Relaxed structures: Pm-3n V3Sb(100) on Pm-3m Ni3Ge(100)

1 cell of V3Sb(100) on 2 of Ni3Ge(100), with [001] along [011]; the film is strained by +1.7% and +1.7% in the plane and −0.7% along its normal. The learned potential PET-MAD placed the film on the substrate, for up to three pairs of terminations. DFT then relaxed up to 6 Å on each side of the interface, with the rest of the substrate held and the rest of the film rigid, and the same atoms of each slab alone.

The interface (8 Ge, 24 Ni, 5 Sb and 15 V atoms), relaxed in r2SCAN+rVV10:
52
Lattice="3.5231 3.5231 0 -3.5231 3.5231 0 0 0 38.4" pbc="T T F"
Ni -1.762 1.761 6.844
Ni 1.761 1.761 6.844
Ge 0 0.001 6.853
Ge 0 3.524 6.853
Ni -0.001 1.762 8.561
Ni -1.762 3.525 8.562
Ni 1.761 3.525 8.562
Ni -0.001 5.286 8.561
Ge 0 0 10.34
Ni 1.76 1.762 10.319
Ge 0 3.523 10.34
Ni 1.76 5.285 10.319
Ni 0 1.762 12.076
Ni -1.762 3.523 12.076
Ni 1.762 3.523 12.076
Ni 0 5.285 12.076
Ge 0 0 13.837
Ni -1.762 1.762 13.837
Ni 1.762 1.762 13.837
Ge 0 3.523 13.837
Ni 0.002 1.761 15.572
Ni -1.761 3.525 15.572
Ni 1.766 3.52 15.617
Ni -0.002 5.289 15.617
Ni -1.714 1.808 17.322
Ni -1.809 5.236 17.341
Ge -0.004 3.518 17.356
Ge -3.49 3.555 17.39
Ni 1.793 3.494 18.997
Ni -0.027 5.315 18.998
Ni -0.008 1.778 19.251
Ni -1.742 3.513 19.251
V -3.484 3.559 20.969
V -1.742 5.302 21.004
Sb 0.913 4.434 21.055
V -0.85 2.67 22.045
V 1.804 3.519 23.394
Sb -2.621 4.421 23.382
V -0.001 5.324 23.394
V -0.859 2.661 24.559
V -3.511 3.533 25.786
Sb 0.903 4.423 25.786
V -1.727 5.317 25.788
V -0.858 2.66 26.979
Sb -2.618 4.423 28.144
V 1.794 3.534 28.235
V 0.014 5.314 28.237
V -0.859 2.664 29.478
V -3.43 3.612 30.55
V -1.809 5.233 30.556
Sb 0.905 4.424 30.755
V -0.88 2.685 31.615

The strained slab of Pm-3n V3Sb(100) alone (5 Sb and 15 V atoms), relaxed in r2SCAN+rVV10:
20
Lattice="3.5231 3.5231 0 -3.5231 3.5231 0 0 0 24" pbc="T T F"
Sb 0.915 4.423 6.528
V -1.618 5.413 7.002
V -0.074 6.956 7.003
V -0.849 2.664 7.914
V 1.794 3.547 9.137
V 0.037 5.304 9.136
Sb -2.608 4.426 9.248
V -0.848 2.663 10.376
V -3.501 3.534 11.606
Sb 0.913 4.424 11.605
V -1.717 5.318 11.607
V -0.848 2.661 12.798
Sb -2.607 4.424 13.964
V 1.804 3.534 14.055
V 0.025 5.314 14.056
V -0.848 2.664 15.297
V -3.42 3.613 16.37
V -1.799 5.234 16.376
Sb 0.915 4.425 16.574
V -0.87 2.686 17.435

The interface (8 Ge, 24 Ni, 5 Sb and 15 V atoms), relaxed in r2SCAN+rVV10:
52
Lattice="3.5231 3.5231 0 -3.5231 3.5231 0 0 0 38.4" pbc="T T F"
Ge 0 0.001 6.994
Ni -1.762 1.761 6.984
Ni 1.761 1.761 6.984
Ge 0 3.524 6.994
Ni -0.001 1.762 8.701
Ni -1.762 3.525 8.703
Ni 1.761 3.525 8.703
Ni -0.001 5.286 8.701
Ge 0 0 10.48
Ni 1.76 1.762 10.46
Ge 0 3.523 10.48
Ni 1.76 5.285 10.46
Ni 0 1.762 12.216
Ni -1.762 3.523 12.216
Ni 1.762 3.523 12.216
Ni 0 5.285 12.216
Ge 0 0 13.978
Ni -1.762 1.762 13.978
Ni 1.762 1.762 13.978
Ge 0 3.523 13.978
Ni -1.748 3.525 15.702
Ni -0.002 5.272 15.702
Ni 0.014 1.755 15.771
Ni 1.767 3.508 15.771
Ni 1.719 5.325 17.445
Ge -3.465 3.465 17.48
Ge 0.019 3.505 17.529
Ni -1.671 5.194 17.531
Ni -0.046 1.676 19.131
Ni 1.853 3.568 19.133
Ni -1.729 3.403 19.441
Ni 0.119 5.245 19.443
V 1.509 2.011 20.622
V 2.234 4.808 21.465
V 0.429 6.613 21.543
Sb -0.313 3.832 21.662
V 1.4 2.121 22.864
Sb 3.1 3.943 24.014
V -1.3 3.062 24.068
V 0.458 4.82 24.067
V 1.367 2.152 25.267
V -3.031 3.031 26.466
Sb -0.399 3.921 26.467
V 2.231 4.812 26.467
V 1.359 2.158 27.694
Sb 3.12 3.92 28.809
V -1.285 3.038 28.947
V 0.481 4.806 28.952
V 1.359 2.157 30.176
V 2.227 4.809 31.105
V 0.486 6.545 31.101
Sb -0.402 3.917 31.506

The strained slab of Pm-3n V3Sb(100) alone (5 Sb and 15 V atoms), relaxed in r2SCAN+rVV10:
20
Lattice="3.5231 3.5231 0 -3.5231 3.5231 0 0 0 24" pbc="T T F"
V 1.798 2.46 6.466
Sb -0.424 3.76 7.374
V 2.273 4.628 7.639
V 0.443 6.457 7.638
V 1.456 2.117 8.668
V -1.207 2.976 9.943
V 0.527 4.711 9.905
Sb 3.192 3.852 10.023
V 1.43 2.09 11.2
Sb -0.332 3.85 12.393
V 2.297 4.741 12.393
V 0.559 6.483 12.392
V 1.426 2.086 13.619
Sb 3.187 3.849 14.735
V -1.218 2.967 14.873
V 0.548 4.735 14.878
V 1.426 2.086 16.102
V 2.294 4.737 17.031
V 0.553 6.473 17.027
Sb -0.335 3.845 17.432
